Relaxed structures from a DFT study of the reaction O-H* + (O)2InMe* → (O)3In* + CH4 (later ligand exchange; following O-H* + InMe3 → O-InMe2* + CH4 and then O-H* + O-InMe2* → (O)2InMe* + CH4; the grafted In is bonded to two O of the surface) on amorphous SiO2 with 4.1 OH per nm²

They can include metastable forms and reference structures, such as a clean host or a free molecule. Learned potentials proposed many of the starting structures, and made any amorphous part.

A slab (C2H17InO60Si29), relaxed in r2SCAN+rVV10 with the first 34 atoms held:
109
Lattice="12.0481 0 0 -0.1842 12.0409 0 0 0 25" pbc="T T F"
H 6.495 8.504 6
H 1.397 2.37 6.221
H 5.891 4.253 6.189
H 11.44 11.547 6.236
O 0.269 11.59 6.618
O 0.771 2.226 6.933
O 8.161 3.645 7.092
H 10.634 4.226 7.212
Si 6.606 3.958 7.436
Si 6.571 8.685 7.449
Si 0.771 0.764 7.654
O 7.192 10.182 7.744
H 2.94 4.14 7.884
Si 9.444 3.98 8.027
O 5.941 2.668 8.148
O 7.549 7.546 8.092
O 5.076 8.57 8.086
O 2.237 0.405 8.21
O 6.488 5.182 8.481
O 9.145 0.083 8.704
O 11.695 0.874 8.784
O 9.067 5.368 8.81
O 3.884 10.753 8.875
O 9.703 2.679 8.951
Si 7.654 6.183 8.968
Si 7.948 10.878 9
Si 3.326 0.06 9.346
Si 10.2 1.178 9.301
Si 4.285 9.267 9.312
O 8.806 9.659 9.647
O 2.968 8.441 9.835
O 6.863 11.426 10.101
O 5.329 9.28 10.562
O 2.308 11.819 10.685
Si 3.021 4.293 9.326
O 3.02 5.888 9.451
O 4.47 1.164 9.66
Si 5.365 2.514 9.667
O 4.389 3.748 9.989
O 1.815 3.571 10.137
O 7.315 6.415 10.534
Si 2.852 7.016 10.564
O 6.531 2.617 10.802
O 10.354 1.104 10.903
Si 9.185 9.467 11.22
O 1.404 6.778 11.251
O 11.732 3.291 11.528
O 10.667 9.993 11.528
O 4.134 7.026 11.571
Si 1.302 3.307 11.652
O 8.989 7.955 11.71
Si 7.102 11.497 11.705
O 9.037 3.191 11.769
Si 10.452 2.388 11.893
Si 4.959 8.397 11.91
O 7.974 0.865 12.032
Si 7.607 2.437 12.002
Si 7.649 7.071 11.968
Si 2 0.268 12.142
O 8.167 10.36 12.109
O 1.928 1.903 12.218
O 0.325 11.765 12.374
O 6.404 7.994 12.492
O 1.709 4.567 12.616
Si 1.171 6.112 12.719
O 5.857 11.349 12.728
Si 11.422 10.56 12.836
O 3.972 9.255 12.853
O 7.931 6.036 13.166
O 11.712 6.128 13.302
O 2.742 11.603 13.275
O 10.731 1.863 13.395
O 0.197 9.305 13.419
O 7.116 2.763 13.508
O 1.968 7.164 13.683
O 10.375 11.247 13.908
Si 3.352 10.255 13.964
Si 10.278 0.728 14.436
Si 1.154 8.404 14.386
H 7.972 10.376 14.412
Si 5.933 11.295 14.38
Si 8.274 6.446 14.721
O 9.734 7.172 14.708
O 8.734 0.962 14.801
H 1.786 2.687 14.795
Si 11.2 6.486 14.84
Si 7.363 1.874 14.869
O 2.272 9.462 14.887
O 7.121 10.287 14.858
O 4.553 10.689 14.939
O 6.212 0.746 14.963
H 7.032 8.302 15.132
O 7.142 7.374 15.38
O 0.167 7.655 15.43
H 2.311 4.222 15.509
O 8.42 5.096 15.621
O 11.221 1.046 15.747
C 1.885 3.244 15.726
O 11.108 5.174 15.737
H 9.375 4.961 15.838
H 7.61 3.727 16.042
O 7.322 2.794 16.169
H 2.551 2.698 16.393
H 11.04 0.531 16.539
In -0.039 3.466 16.6
H 9.622 2.912 17.696
C 10.59 3.121 18.153
H 10.873 2.286 18.793
H 10.501 4.02 18.763

A slab (CH13InO60Si29), relaxed in r2SCAN+rVV10 with the first 34 atoms held:
104
Lattice="12.0481 0 0 -0.1842 12.0409 0 0 0 25" pbc="T T F"
H 6.495 8.504 6
H 1.397 2.37 6.221
H 5.891 4.253 6.189
H 11.44 11.547 6.236
O 0.269 11.59 6.618
O 0.771 2.226 6.933
O 8.161 3.645 7.092
H 10.634 4.226 7.212
Si 6.606 3.958 7.436
Si 6.571 8.685 7.449
Si 0.771 0.764 7.654
O 7.192 10.182 7.744
H 2.94 4.14 7.884
Si 9.444 3.98 8.027
O 5.941 2.668 8.148
O 7.549 7.546 8.092
O 5.076 8.57 8.086
O 2.237 0.405 8.21
O 6.488 5.182 8.481
O 9.145 0.083 8.704
O 11.695 0.874 8.784
O 9.067 5.368 8.81
O 3.884 10.753 8.875
O 9.703 2.679 8.951
Si 7.654 6.183 8.968
Si 7.948 10.878 9
Si 3.326 0.06 9.346
Si 10.2 1.178 9.301
Si 4.285 9.267 9.312
O 8.806 9.659 9.647
O 2.968 8.441 9.835
O 6.863 11.426 10.101
O 5.329 9.28 10.562
O 2.308 11.819 10.685
Si 3.014 4.298 9.33
O 3.014 5.893 9.459
O 4.471 1.164 9.662
Si 5.361 2.517 9.665
O 4.383 3.749 9.988
O 1.809 3.587 10.154
O 7.329 6.414 10.539
Si 2.849 7.02 10.574
O 6.531 2.626 10.797
O 10.352 1.093 10.901
Si 9.191 9.47 11.218
O 1.408 6.781 11.276
O 10.675 10.001 11.502
O 11.736 3.27 11.552
O 4.135 7.03 11.577
Si 1.305 3.314 11.671
O 8.999 7.96 11.716
Si 7.107 11.496 11.704
O 9.049 3.187 11.767
Si 10.456 2.364 11.906
Si 4.965 8.398 11.911
O 7.974 0.867 12.024
Si 7.616 2.439 11.985
Si 7.659 7.073 11.976
Si 2.01 0.282 12.138
O 8.176 10.366 12.109
O 1.953 1.915 12.224
O 0.329 11.793 12.363
O 6.412 8 12.485
O 1.696 4.572 12.642
Si 1.168 6.119 12.747
O 5.863 11.36 12.731
Si 11.447 10.561 12.801
O 3.982 9.264 12.854
O 7.933 6.05 13.186
O 11.704 6.16 13.324
O 0.266 9.315 13.338
O 2.746 11.616 13.275
O 10.707 1.822 13.403
O 7.132 2.757 13.501
O 1.973 7.163 13.713
O 10.419 11.213 13.905
Si 3.361 10.268 13.96
Si 1.168 8.431 14.369
Si 5.935 11.307 14.382
Si 10.302 0.679 14.466
H 8.001 10.447 14.498
O 8.743 0.902 14.795
Si 7.407 1.841 14.832
Si 8.228 6.476 14.755
O 9.709 7.171 14.755
Si 11.198 6.548 14.856
O 2.28 9.486 14.888
O 7.122 10.307 14.869
O 4.556 10.708 14.94
O 6.217 0.763 14.967
H 7.073 8.417 15.094
O 7.124 7.484 15.346
O 0.135 7.755 15.411
O 8.243 5.166 15.685
O 11.269 5.263 15.801
H 12.022 0.758 15.919
O 11.084 0.953 15.864
H 7.404 3.78 15.881
O 7.495 2.818 16.109
In 9.763 4.286 16.714
H 10.135 2.066 18.081
C 9.887 3.066 18.431
H 8.915 3.062 18.917
H 10.66 3.441 19.096

A slab (CH13InO60Si29), relaxed in r2SCAN+rVV10 with the first 34 atoms held:
104
Lattice="12.0481 0 0 -0.1842 12.0409 0 0 0 25" pbc="T T F"
H 6.495 8.504 6
H 1.397 2.37 6.221
H 5.891 4.253 6.189
H 11.44 11.547 6.236
O 0.269 11.59 6.618
O 0.771 2.226 6.933
O 8.161 3.645 7.092
H 10.634 4.226 7.212
Si 6.606 3.958 7.436
Si 6.571 8.685 7.449
Si 0.771 0.764 7.654
O 7.192 10.182 7.744
H 2.94 4.14 7.884
Si 9.444 3.98 8.027
O 5.941 2.668 8.148
O 7.549 7.546 8.092
O 5.076 8.57 8.086
O 2.237 0.405 8.21
O 6.488 5.182 8.481
O 9.145 0.083 8.704
O 11.695 0.874 8.784
O 9.067 5.368 8.81
O 3.884 10.753 8.875
O 9.703 2.679 8.951
Si 7.654 6.183 8.968
Si 7.948 10.878 9
Si 3.326 0.06 9.346
Si 10.2 1.178 9.301
Si 4.285 9.267 9.312
O 8.806 9.659 9.647
O 2.968 8.441 9.835
O 6.863 11.426 10.101
O 5.329 9.28 10.562
O 2.308 11.819 10.685
Si 3.013 4.297 9.329
O 3.015 5.893 9.457
O 4.471 1.164 9.662
Si 5.361 2.517 9.664
O 4.382 3.748 9.988
O 1.808 3.588 10.153
O 7.329 6.415 10.539
Si 2.85 7.019 10.573
O 6.531 2.627 10.796
O 10.35 1.094 10.902
Si 9.19 9.471 11.218
O 1.409 6.781 11.273
O 10.673 10.004 11.505
O 11.735 3.27 11.552
O 4.136 7.028 11.575
Si 1.304 3.314 11.671
O 8.999 7.961 11.717
Si 7.105 11.495 11.704
O 9.046 3.186 11.769
Si 10.454 2.365 11.907
Si 4.965 8.397 11.911
O 7.969 0.867 12.027
Si 7.613 2.44 11.987
Si 7.66 7.073 11.977
Si 2.01 0.283 12.138
O 8.176 10.367 12.11
O 1.954 1.916 12.223
O 0.328 11.795 12.364
O 6.411 7.999 12.487
O 1.695 4.572 12.641
Si 1.168 6.12 12.744
O 5.861 11.353 12.729
Si 11.445 10.564 12.804
O 3.979 9.262 12.852
O 7.935 6.047 13.183
O 11.704 6.163 13.319
O 0.262 9.317 13.34
O 2.747 11.615 13.274
O 10.705 1.825 13.403
O 7.124 2.758 13.5
O 1.971 7.165 13.71
O 10.419 11.218 13.911
Si 3.36 10.266 13.958
Si 1.166 8.432 14.368
Si 5.934 11.299 14.379
Si 10.297 0.685 14.469
H 7.997 10.429 14.481
O 8.737 0.913 14.795
Si 7.394 1.842 14.832
Si 8.235 6.461 14.754
O 9.711 7.164 14.757
Si 11.202 6.545 14.853
O 2.278 9.487 14.887
O 7.123 10.3 14.866
O 4.556 10.7 14.94
O 6.212 0.756 14.961
H 7.07 8.391 15.105
O 7.127 7.459 15.356
O 0.135 7.753 15.41
O 8.261 5.143 15.675
O 11.283 5.258 15.794
H 12.002 0.738 15.94
O 11.074 0.968 15.867
H 7.396 3.775 15.888
O 7.464 2.811 16.114
In 9.785 4.261 16.697
H 9.16 2.315 18.38
H 10.931 2.567 18.396
C 9.958 3.05 18.418
H 9.864 3.675 19.304

A slab (CH13InO60Si29), relaxed in r2SCAN+rVV10 with the first 34 atoms held:
104
Lattice="12.0481 0 0 -0.1842 12.0409 0 0 0 25" pbc="T T F"
H 6.495 8.504 6
H 1.397 2.37 6.221
H 5.891 4.253 6.189
H 11.44 11.547 6.236
O 0.269 11.59 6.618
O 0.771 2.226 6.933
O 8.161 3.645 7.092
H 10.634 4.226 7.212
Si 6.606 3.958 7.436
Si 6.571 8.685 7.449
Si 0.771 0.764 7.654
O 7.192 10.182 7.744
H 2.94 4.14 7.884
Si 9.444 3.98 8.027
O 5.941 2.668 8.148
O 7.549 7.546 8.092
O 5.076 8.57 8.086
O 2.237 0.405 8.21
O 6.488 5.182 8.481
O 9.145 0.083 8.704
O 11.695 0.874 8.784
O 9.067 5.368 8.81
O 3.884 10.753 8.875
O 9.703 2.679 8.951
Si 7.654 6.183 8.968
Si 7.948 10.878 9
Si 3.326 0.06 9.346
Si 10.2 1.178 9.301
Si 4.285 9.267 9.312
O 8.806 9.659 9.647
O 2.968 8.441 9.835
O 6.863 11.426 10.101
O 5.329 9.28 10.562
O 2.308 11.819 10.685
Si 3.013 4.294 9.329
O 3.005 5.89 9.457
O 4.469 1.166 9.661
Si 5.362 2.516 9.663
O 4.385 3.75 9.988
O 1.811 3.58 10.151
O 7.317 6.408 10.539
Si 2.836 7.018 10.569
O 6.542 2.629 10.781
O 10.347 1.087 10.901
Si 9.193 9.471 11.218
O 1.395 6.783 11.273
O 11.736 3.269 11.545
O 10.68 9.984 11.515
O 4.12 7.029 11.576
Si 1.303 3.309 11.669
O 8.992 7.954 11.705
Si 7.104 11.484 11.717
O 9.055 3.178 11.771
Si 10.462 2.354 11.913
Si 4.948 8.4 11.901
O 7.951 0.867 12.049
Si 7.615 2.442 11.979
Si 7.654 7.077 11.965
Si 2.006 0.278 12.138
O 8.173 10.354 12.096
O 1.949 1.911 12.223
O 0.333 11.774 12.36
O 6.383 7.971 12.493
O 1.701 4.572 12.635
Si 1.171 6.118 12.746
Si 11.432 10.563 12.82
O 5.872 11.321 12.756
O 3.983 9.255 12.867
O 7.934 6.062 13.191
O 11.715 6.148 13.344
O 2.752 11.618 13.272
O 10.735 1.815 13.402
O 0.244 9.316 13.381
O 7.11 2.812 13.475
O 1.98 7.17 13.702
O 10.412 11.234 13.906
Si 3.373 10.281 13.964
Si 1.177 8.432 14.379
Si 5.968 11.327 14.416
Si 10.288 0.69 14.478
Si 8.275 6.54 14.727
O 8.762 1.055 14.827
Si 7.383 1.904 14.814
O 9.747 7.211 14.756
H 6.35 7.644 14.836
O 6.206 0.815 14.934
Si 11.22 6.539 14.876
O 2.296 9.484 14.89
O 4.567 10.716 14.943
H 7.324 9.571 14.978
O 7.237 10.539 14.985
O 7.249 7.747 15.161
O 0.178 7.721 15.437
O 8.181 5.308 15.744
O 11.213 5.248 15.812
O 11.091 0.936 15.872
H 7.273 3.856 15.858
H 11.976 0.578 15.961
O 7.423 2.911 16.083
In 9.675 4.277 16.691
H 9.971 2.014 17.993
C 9.804 3.017 18.379
H 8.861 3.064 18.916
H 10.634 3.327 19.009

A slab (CH13InO60Si29), relaxed in r2SCAN+rVV10 with the first 34 atoms held:
104
Lattice="12.0481 0 0 -0.1842 12.0409 0 0 0 25" pbc="T T F"
H 6.495 8.504 6
H 1.397 2.37 6.221
H 5.891 4.253 6.189
H 11.44 11.547 6.236
O 0.269 11.59 6.618
O 0.771 2.226 6.933
O 8.161 3.645 7.092
H 10.634 4.226 7.212
Si 6.606 3.958 7.436
Si 6.571 8.685 7.449
Si 0.771 0.764 7.654
O 7.192 10.182 7.744
H 2.94 4.14 7.884
Si 9.444 3.98 8.027
O 5.941 2.668 8.148
O 7.549 7.546 8.092
O 5.076 8.57 8.086
O 2.237 0.405 8.21
O 6.488 5.182 8.481
O 9.145 0.083 8.704
O 11.695 0.874 8.784
O 9.067 5.368 8.81
O 3.884 10.753 8.875
O 9.703 2.679 8.951
Si 7.654 6.183 8.968
Si 7.948 10.878 9
Si 3.326 0.06 9.346
Si 10.2 1.178 9.301
Si 4.285 9.267 9.312
O 8.806 9.659 9.647
O 2.968 8.441 9.835
O 6.863 11.426 10.101
O 5.329 9.28 10.562
O 2.308 11.819 10.685
Si 3.014 4.297 9.329
O 3.015 5.892 9.458
O 4.47 1.165 9.662
Si 5.361 2.517 9.665
O 4.384 3.749 9.988
O 1.81 3.585 10.152
O 7.329 6.414 10.539
Si 2.849 7.019 10.573
O 6.53 2.625 10.798
O 10.351 1.094 10.901
Si 9.189 9.47 11.219
O 1.407 6.781 11.273
O 11.735 3.272 11.548
O 10.673 10.002 11.507
O 4.134 7.03 11.577
Si 1.304 3.314 11.67
O 8.998 7.96 11.717
Si 7.106 11.496 11.704
O 9.046 3.188 11.764
Si 10.454 2.367 11.903
Si 4.964 8.398 11.911
O 7.972 0.867 12.027
Si 7.615 2.439 11.986
Si 7.659 7.072 11.977
Si 2.008 0.281 12.138
O 8.175 10.366 12.109
O 1.951 1.915 12.224
O 0.327 11.793 12.363
O 6.411 7.999 12.485
O 1.695 4.572 12.64
Si 1.167 6.12 12.744
O 5.861 11.358 12.73
Si 11.444 10.563 12.806
O 3.981 9.264 12.855
O 7.933 6.048 13.185
O 11.703 6.159 13.32
O 0.259 9.317 13.346
O 2.744 11.615 13.275
O 10.705 1.828 13.4
O 7.134 2.758 13.502
O 1.97 7.165 13.709
O 10.417 11.221 13.908
Si 3.359 10.267 13.961
Si 1.165 8.43 14.371
Si 5.934 11.304 14.381
Si 10.303 0.689 14.467
H 7.999 10.441 14.494
O 8.745 0.908 14.804
Si 7.405 1.843 14.834
Si 8.229 6.47 14.755
O 9.709 7.165 14.757
Si 11.199 6.541 14.854
O 2.279 9.484 14.889
O 7.121 10.303 14.867
O 4.555 10.707 14.94
O 6.219 0.761 14.965
H 7.07 8.408 15.094
O 7.124 7.476 15.348
O 0.136 7.745 15.412
O 8.245 5.159 15.683
O 11.271 5.252 15.793
H -0.002 0.876 15.882
O 11.092 0.976 15.858
H 7.401 3.781 15.883
O 7.481 2.819 16.113
In 9.767 4.273 16.706
H 10.054 2.039 18.07
C 9.882 3.053 18.424
H 8.933 3.111 18.95
H 10.703 3.383 19.055

A slab (H9InO60Si29), relaxed in r2SCAN+rVV10 with the first 34 atoms held:
99
Lattice="12.0481 0 0 -0.1842 12.0409 0 0 0 27.5" pbc="T T F"
H 6.495 8.504 6
H 1.397 2.37 6.221
H 5.891 4.253 6.189
H 11.44 11.547 6.236
O 0.269 11.59 6.618
O 0.771 2.226 6.933
O 8.161 3.645 7.092
H 10.634 4.226 7.212
Si 6.606 3.958 7.436
Si 6.571 8.685 7.449
Si 0.771 0.764 7.654
O 7.192 10.182 7.744
H 2.94 4.14 7.884
Si 9.444 3.98 8.027
O 5.941 2.668 8.148
O 7.549 7.546 8.092
O 5.076 8.57 8.086
O 2.237 0.405 8.21
O 6.488 5.182 8.481
O 9.145 0.083 8.704
O 11.695 0.874 8.784
O 9.067 5.368 8.81
O 3.884 10.753 8.875
O 9.703 2.679 8.951
Si 7.654 6.183 8.968
Si 7.948 10.878 9
Si 3.326 0.06 9.346
Si 10.2 1.178 9.301
Si 4.285 9.267 9.312
O 8.806 9.659 9.647
O 2.968 8.441 9.835
O 6.863 11.426 10.101
O 5.329 9.28 10.562
O 2.308 11.819 10.685
Si 3.013 4.304 9.321
O 3.035 5.899 9.441
O 4.465 1.164 9.654
Si 5.35 2.516 9.656
O 4.369 3.744 9.988
O 1.792 3.61 10.134
O 7.332 6.451 10.526
Si 2.863 7.018 10.563
O 6.519 2.627 10.771
O 10.353 1.112 10.903
O 1.413 6.767 11.245
Si 9.168 9.498 11.236
O 11.715 3.319 11.529
Si 1.29 3.323 11.646
O 4.137 7.028 11.576
O 10.622 10.077 11.581
O 9.003 3.207 11.72
O 9.008 7.983 11.744
Si 7.077 11.516 11.709
Si 10.418 2.418 11.859
Si 4.983 8.39 11.92
O 7.961 0.884 12.016
Si 7.577 2.451 11.979
Si 7.689 7.063 11.975
Si 1.998 0.284 12.135
O 8.125 10.364 12.118
O 1.928 1.923 12.199
O 0.312 11.819 12.377
O 6.412 7.928 12.523
O 1.69 4.568 12.638
Si 1.171 6.124 12.717
O 5.83 11.38 12.724
O 4.005 9.251 12.872
Si 11.405 10.635 12.878
O 8.037 5.935 13.056
O 11.705 6.137 13.3
O 2.735 11.602 13.255
O 10.7 1.914 13.375
O 0.181 9.36 13.421
O 7.017 2.797 13.453
O 1.934 7.196 13.684
Si 3.362 10.27 13.96
O 10.424 11.333 14.008
Si 1.133 8.452 14.379
H 7.941 10.385 14.428
Si 5.916 11.345 14.387
Si 10.247 0.802 14.512
Si 8.622 5.569 14.527
O 9.254 4.104 14.576
O 8.669 1.028 14.74
Si 7.305 1.941 14.832
O 6.154 0.812 14.931
Si 11.357 6.397 14.905
O 2.274 9.479 14.876
O 7.099 10.37 14.89
O 4.536 10.732 14.945
O 9.761 6.664 14.961
In 10.932 3.368 15.41
O 0.123 7.722 15.421
O 7.399 5.579 15.612
H 6.783 6.314 15.639
O 11.847 5.098 15.743
O 11.063 1.401 15.783
H 7.199 3.804 16.069
O 7.237 2.838 16.155

A slab (H9InO60Si29), relaxed in r2SCAN+rVV10 with the first 34 atoms held:
99
Lattice="12.0481 0 0 -0.1842 12.0409 0 0 0 27.5" pbc="T T F"
H 6.495 8.504 6
H 1.397 2.37 6.221
H 5.891 4.253 6.189
H 11.44 11.547 6.236
O 0.269 11.59 6.618
O 0.771 2.226 6.933
O 8.161 3.645 7.092
H 10.634 4.226 7.212
Si 6.606 3.958 7.436
Si 6.571 8.685 7.449
Si 0.771 0.764 7.654
O 7.192 10.182 7.744
H 2.94 4.14 7.884
Si 9.444 3.98 8.027
O 5.941 2.668 8.148
O 7.549 7.546 8.092
O 5.076 8.57 8.086
O 2.237 0.405 8.21
O 6.488 5.182 8.481
O 9.145 0.083 8.704
O 11.695 0.874 8.784
O 9.067 5.368 8.81
O 3.884 10.753 8.875
O 9.703 2.679 8.951
Si 7.654 6.183 8.968
Si 7.948 10.878 9
Si 3.326 0.06 9.346
Si 10.2 1.178 9.301
Si 4.285 9.267 9.312
O 8.806 9.659 9.647
O 2.968 8.441 9.835
O 6.863 11.426 10.101
O 5.329 9.28 10.562
O 2.308 11.819 10.685
Si 3.014 4.304 9.321
O 3.038 5.899 9.441
O 4.466 1.163 9.654
Si 5.351 2.516 9.656
O 4.37 3.743 9.988
O 1.792 3.611 10.134
O 7.331 6.451 10.526
Si 2.864 7.017 10.562
O 6.521 2.625 10.77
O 10.353 1.112 10.903
O 1.413 6.766 11.243
Si 9.168 9.497 11.236
O 11.714 3.319 11.527
Si 1.29 3.324 11.646
O 4.137 7.029 11.577
O 10.621 10.077 11.58
O 9.003 3.206 11.721
O 9.007 7.982 11.745
Si 7.077 11.517 11.708
Si 10.419 2.418 11.86
Si 4.982 8.391 11.92
O 7.962 0.883 12.016
Si 7.577 2.451 11.98
Si 7.688 7.062 11.975
Si 1.997 0.284 12.135
O 8.123 10.363 12.119
O 1.926 1.924 12.199
O 0.311 11.819 12.374
O 6.412 7.929 12.523
O 1.689 4.569 12.638
Si 1.17 6.124 12.716
O 5.828 11.382 12.722
O 4.005 9.251 12.873
Si 11.404 10.635 12.878
O 8.035 5.934 13.056
O 11.703 6.139 13.295
O 2.734 11.602 13.255
O 10.702 1.915 13.376
O 0.18 9.361 13.42
O 7.014 2.797 13.452
O 1.933 7.197 13.681
Si 3.361 10.271 13.961
O 10.422 11.334 14.005
Si 1.132 8.452 14.378
H 7.916 10.339 14.368
Si 5.916 11.345 14.385
Si 10.246 0.801 14.513
Si 8.621 5.568 14.527
O 9.253 4.103 14.579
O 8.67 1.036 14.74
Si 7.303 1.943 14.833
O 6.155 0.811 14.932
Si 11.357 6.395 14.903
O 2.273 9.478 14.876
O 7.105 10.373 14.882
O 4.535 10.734 14.944
O 9.76 6.663 14.96
In 10.936 3.364 15.402
O 0.122 7.721 15.419
O 7.397 5.58 15.612
H 6.758 6.296 15.61
O 11.848 5.096 15.736
O 11.065 1.398 15.782
H 7.198 3.808 16.066
O 7.226 2.842 16.154
